Relaxed structures from a DFT study of the aqueous equilibrium [Sb(OH)3] + C5H8O2 ⇌ [Sb(C5H7O2)(OH)2] + H2O; ligand, in any protonation state: acetylacetonate

They can include metastable forms and fragments. Learned potentials proposed many of the starting structures.

A dissolved species (5 C, 9 H, 4 O and 1 Sb atoms, singlet), relaxed in B3LYP-D4 in a continuum of water:
19
pbc="F F F"
Sb -1.152 -0.633 -2.234
C 1.674 -1.792 0.974
C 0.565 -0.968 0.389
O 0.128 -1.423 -0.752
C 0.096 0.155 1.061
C -0.991 0.977 0.668
C -1.394 2.131 1.545
O -1.669 0.798 -0.391
H 1.327 -2.831 1.099
H 2.52 -1.816 0.267
H 2.014 -1.4 1.941
H 0.589 0.401 2.001
H -0.804 2.184 2.469
H -2.464 2.043 1.793
H -1.268 3.069 0.978
O -0.061 -1.798 -3.513
O 0.105 0.879 -2.681
H 0.898 -1.65 -3.451
H -0.112 1.672 -2.164

A dissolved species (5 C, 11 H, 5 O and 1 Sb atoms, singlet), relaxed in B3LYP-D4 in a continuum of water:
22
pbc="F F F"
Sb -1.648 -0.268 1.002
C 0.721 2.298 -2.198
C 0.278 1.104 -1.392
O -0.806 1.217 -0.745
C 1.081 -0.068 -1.405
C 0.813 -1.267 -0.751
C 1.725 -2.446 -0.945
O -0.187 -1.508 0.044
H 1.621 2.097 -2.792
H -0.1 2.614 -2.862
H 0.92 3.135 -1.508
H 1.979 -0.042 -2.02
H 2.554 -2.222 -1.628
H 1.142 -3.293 -1.342
H 2.127 -2.759 0.032
O -3.15 1.139 2.904
O -1.614 -1.708 2.457
O -0.205 0.695 2.036
H 0.103 1.47 1.539
H -0.717 -1.909 2.772
H -2.663 1.064 3.741
H -3.976 0.655 3.062

A dissolved species (5 C, 11 H, 5 O and 1 Sb atoms, singlet), relaxed in B3LYP-D4 in a continuum of water:
22
pbc="F F F"
Sb -2.017 1.306 -1.81
C 1.947 -2.973 1.657
C 1.158 -1.881 1.022
O -0.142 -2.117 0.93
C 1.71 -0.703 0.555
C 0.905 0.309 -0.049
C 1.528 1.58 -0.545
O -0.35 0.148 -0.162
H 3.013 -2.722 1.705
H 1.564 -3.16 2.674
H 1.812 -3.906 1.083
H 2.784 -0.549 0.65
H 1.211 1.762 -1.585
H 2.623 1.556 -0.485
H 1.147 2.42 0.059
O -3.129 -0.002 -0.723
O -3.671 2.226 -2.574
O -1.97 2.731 -0.369
H -0.553 -1.31 0.488
H -4.074 0.162 -0.875
H -4.271 2.548 -1.88
H -1.225 2.573 0.234

A dissolved species (5 C, 9 H, 4 O and 1 Sb atoms, singlet), relaxed in B3LYP-D4 in a continuum of water:
19
pbc="F F F"
Sb -0.917 -0.969 -2.221
C 1.017 2.439 -0.149
C 0.574 1.01 -0.268
O 0.085 0.717 -1.441
C 0.71 0.142 0.809
C 0.404 -1.243 0.818
C 0.627 -2.034 2.079
O -0.054 -1.875 -0.182
H 1.428 2.663 0.843
H 0.161 3.104 -0.354
H 1.779 2.647 -0.918
H 1.124 0.564 1.724
H 1.169 -2.963 1.842
H -0.356 -2.324 2.487
H 1.174 -1.464 2.841
O -2.542 -0.701 -1.057
O -1.745 0.366 -3.529
H -2.184 1.117 -3.097
H -2.453 -1.196 -0.226

A dissolved species with 12 outer waters (5 C, 33 H, 16 O and 1 Sb atoms, singlet), relaxed in B3LYP-D4 in a continuum of water:
55
pbc="F F F"
Sb 1.636 -0.626 0.257
C 1.936 3.35 2.112
C 2.102 1.859 2.098
O 2.013 1.339 0.906
C 2.339 1.165 3.281
C 2.629 -0.218 3.39
C 2.94 -0.807 4.736
O 2.652 -1.007 2.393
H 2.04 3.767 3.121
H 0.944 3.604 1.706
H 2.686 3.804 1.445
H 2.366 1.753 4.196
H 3.874 -1.388 4.674
H 2.136 -1.513 5.003
H 3.025 -0.044 5.519
O -0.093 -0.684 1.305
O 0.635 0.309 -1.262
H 0.078 1.093 -1.014
H -0.046 -1.183 2.162
O -1.391 -1.13 -2.4
H -0.619 -0.671 -1.977
H -2.022 -0.387 -2.549
O -5.357 1.99 -3.155
H -5.478 2.951 -3.203
H -5.716 1.659 -3.994
O -1.596 -2.578 -0.042
H -1.664 -2.164 -0.933
H -1.167 -1.868 0.491
O -2.701 1.283 -2.725
H -3.629 1.546 -2.917
H -2.144 1.657 -3.452
O -1.062 2.407 -0.761
H -1.769 2.058 -1.35
H -1.328 2.174 0.159
O -0.024 -1.735 -4.693
H -0.618 -1.577 -3.917
H -0.591 -1.633 -5.472
O -1.442 1.589 1.843
H -2.34 1.321 2.087
H -0.955 0.74 1.675
O -0.246 -2.173 3.608
H 0.427 -2.844 3.331
H -1.098 -2.631 3.556
O 1.249 0.658 -3.905
H 0.908 -0.182 -4.285
H 1.109 0.546 -2.931
O -0.879 2.273 -4.533
H -1.064 2.139 -5.474
H -0.082 1.711 -4.344
O 1.811 -3.667 2.588
H 1.453 -3.819 1.68
H 2.277 -2.806 2.532
O 0.701 -4.1 0.065
H -0.138 -3.579 -0.023
H 1.292 -3.729 -0.608

A dissolved species with 12 outer waters (5 C, 35 H, 17 O and 1 Sb atoms, singlet), relaxed in B3LYP-D4 in a continuum of water:
58
pbc="F F F"
Sb -0.838 -0.268 -0.956
C 1.012 2.597 -4.197
C 0.798 1.335 -3.406
O -0.349 1.167 -2.882
C 1.855 0.401 -3.29
C 1.794 -0.826 -2.63
C 2.939 -1.792 -2.727
O 0.802 -1.256 -1.911
H 1.975 2.605 -4.722
H 0.19 2.726 -4.918
H 0.972 3.454 -3.503
H 2.779 0.627 -3.819
H 3.752 -1.41 -3.356
H 2.572 -2.746 -3.142
H 3.32 -2.003 -1.715
O -2.522 0.99 0.837
O -0.426 -1.666 0.505
O 0.43 1.007 -0.037
H 0.304 1.95 -0.322
H 0.518 -1.953 0.537
H -1.977 1.614 1.34
H -2.914 0.375 1.519
O 0.053 3.657 -0.617
H -0.241 4.092 0.197
H -0.739 3.652 -1.213
O -1.973 3.328 -2.421
H -2.76 2.958 -1.955
H -1.463 2.537 -2.714
O -3.441 -0.691 2.724
H -2.527 -0.923 3.011
H -3.782 -1.5 2.27
O 2.212 -2.452 0.947
H 2.175 -2.408 1.938
H 2.543 -3.333 0.72
O -4.093 2.171 -1.052
H -3.594 1.759 -0.304
H -4.703 2.798 -0.637
O 2.992 0.173 0.432
H 2.847 -0.796 0.49
H 2.096 0.521 0.199
O 2.957 0.61 3.108
H 3.088 0.511 2.126
H 3.739 1.071 3.444
O -2.035 -3.801 0.227
H -1.399 -3.041 0.336
H -1.636 -4.539 0.711
O -0.726 -1.126 3.138
H -0.433 -0.182 3.122
H -0.655 -1.374 2.178
O 0.286 1.406 2.701
H 1.217 1.267 2.978
H 0.311 1.259 1.725
O -4.352 -2.903 1.351
H -4.701 -3.596 1.931
H -3.525 -3.287 0.958
O 1.932 -1.947 3.613
H 2.37 -1.067 3.57
H 0.972 -1.731 3.562
